Relaxed structures from a DFT study of gaseous SiMe2(nPr); name: dimethyl(propyl)silicon

They can include metastable forms and fragments. An ion may have rearranged or come apart. Learned potentials proposed many of the starting structures.

The neutral form of SiMe2(nPr) (5 C, 13 H and 1 Si atoms, doublet), relaxed in ωB97X-D3(BJ):
19
pbc="F F F"
Si -0.854 -0.367 -0.539
C -0.926 1.397 -1.19
H 0.064 1.756 -1.51
H -1.294 2.077 -0.4
H -1.61 1.475 -2.049
C -2.584 -0.966 -0.111
H -2.565 -1.991 0.293
H -3.243 -0.96 -0.993
H -3.035 -0.309 0.654
C 2.488 -0.377 -0.199
C 1.597 0.25 0.873
C 0.231 -0.437 1.005
H 3.47 0.119 -0.252
H 2.66 -1.447 0.007
H 2.021 -0.31 -1.197
H 2.123 0.223 1.843
H 1.449 1.32 0.644
H -0.353 0.037 1.817
H 0.362 -1.492 1.304

The cation of SiMe2(nPr) (5 C, 13 H and 1 Si atoms, charge +1, singlet), relaxed in ωB97X-D3(BJ):
19
pbc="F F F"
Si -0.833 0.165 0.004
C -0.974 1.72 -0.947
H -0.108 2.382 -0.794
H -1.872 2.254 -0.581
H -1.122 1.536 -2.022
C -1.906 -1.245 -0.44
H -1.489 -2.204 -0.097
H -2.113 -1.287 -1.52
H -2.875 -1.104 0.077
C 1.72 -0.741 -0.359
C 1.674 0.15 0.884
C 0.248 0.122 1.492
H 2.673 -0.683 -0.905
H 1.517 -1.797 -0.124
H 0.964 -0.426 -1.135
H 2.415 -0.185 1.625
H 1.944 1.184 0.614
H 0.064 0.968 2.173
H 0.072 -0.81 2.054

The anion of SiMe2(nPr) (5 C, 13 H and 1 Si atoms, charge -1, singlet), relaxed in ωB97X-D3(BJ):
19
pbc="F F F"
Si -0.162 -1.596 0.107
C 0.531 -1.169 1.878
H 0.451 -2.046 2.547
H -0.022 -0.33 2.35
H 1.601 -0.894 1.839
C -2.041 -1.734 0.6
H -2.224 -2.647 1.194
H -2.381 -0.864 1.199
H -2.681 -1.799 -0.299
C 1.077 2.223 -1.562
C 1.128 0.806 -0.979
C -0.233 0.223 -0.597
H 2.081 2.604 -1.827
H 0.457 2.25 -2.475
H 0.629 2.931 -0.843
H 1.785 0.809 -0.09
H 1.617 0.129 -1.703
H -0.891 0.219 -1.488
H -0.722 0.884 0.151

The neutral form of SiMe(nPr) (4 C, 10 H and 1 Si atoms, singlet), relaxed in ωB97X-D3(BJ):
15
pbc="F F F"
Si 0.714 -0.06 -1.448
C 1.272 1.731 -1.71
H 1.955 1.951 -0.864
H 1.846 1.885 -2.636
H 0.455 2.469 -1.652
C -0.041 -1.522 1.56
C -1.11 -0.979 0.613
C -0.625 0.26 -0.146
H -0.385 -2.42 2.097
H 0.241 -0.766 2.313
H 0.873 -1.795 1.005
H -2.028 -0.753 1.184
H -1.387 -1.766 -0.111
H -1.448 0.696 -0.755
H -0.331 1.068 0.55

The cation of SiMe(nPr) (4 C, 10 H and 1 Si atoms, charge +1, doublet), relaxed in ωB97X-D3(BJ):
15
pbc="F F F"
Si -0.021 0.774 -1.098
C 1.534 1.566 -0.513
H 1.74 1.291 0.535
H 2.398 1.324 -1.148
H 1.37 2.658 -0.562
C -0.05 -1.633 -0.171
C -0.731 -0.726 0.857
C -1.382 0.469 0.123
H 0.569 -2.427 0.273
H 0.713 -1.084 -0.812
H -0.766 -2.085 -0.874
H 0.002 -0.368 1.596
H -1.491 -1.296 1.414
H -2.32 0.187 -0.377
H -1.566 1.35 0.758

The anion of SiMe(nPr) (4 C, 10 H and 1 Si atoms, charge -1, doublet), relaxed in ωB97X-D3(BJ):
15
pbc="F F F"
Si 1.122 -1.175 -0.106
C 1.781 -1.049 -1.945
H 0.947 -1.019 -2.673
H 2.384 -0.132 -2.1
H 2.417 -1.913 -2.205
C -1.692 -0.012 1.553
C -0.553 0.924 1.142
C 0.115 0.51 -0.174
H -1.32 -1.045 1.64
H -2.489 -0.016 0.788
H -2.146 0.284 2.516
H -0.945 1.962 1.089
H 0.211 0.926 1.943
H 0.821 1.302 -0.492
H -0.653 0.453 -0.974
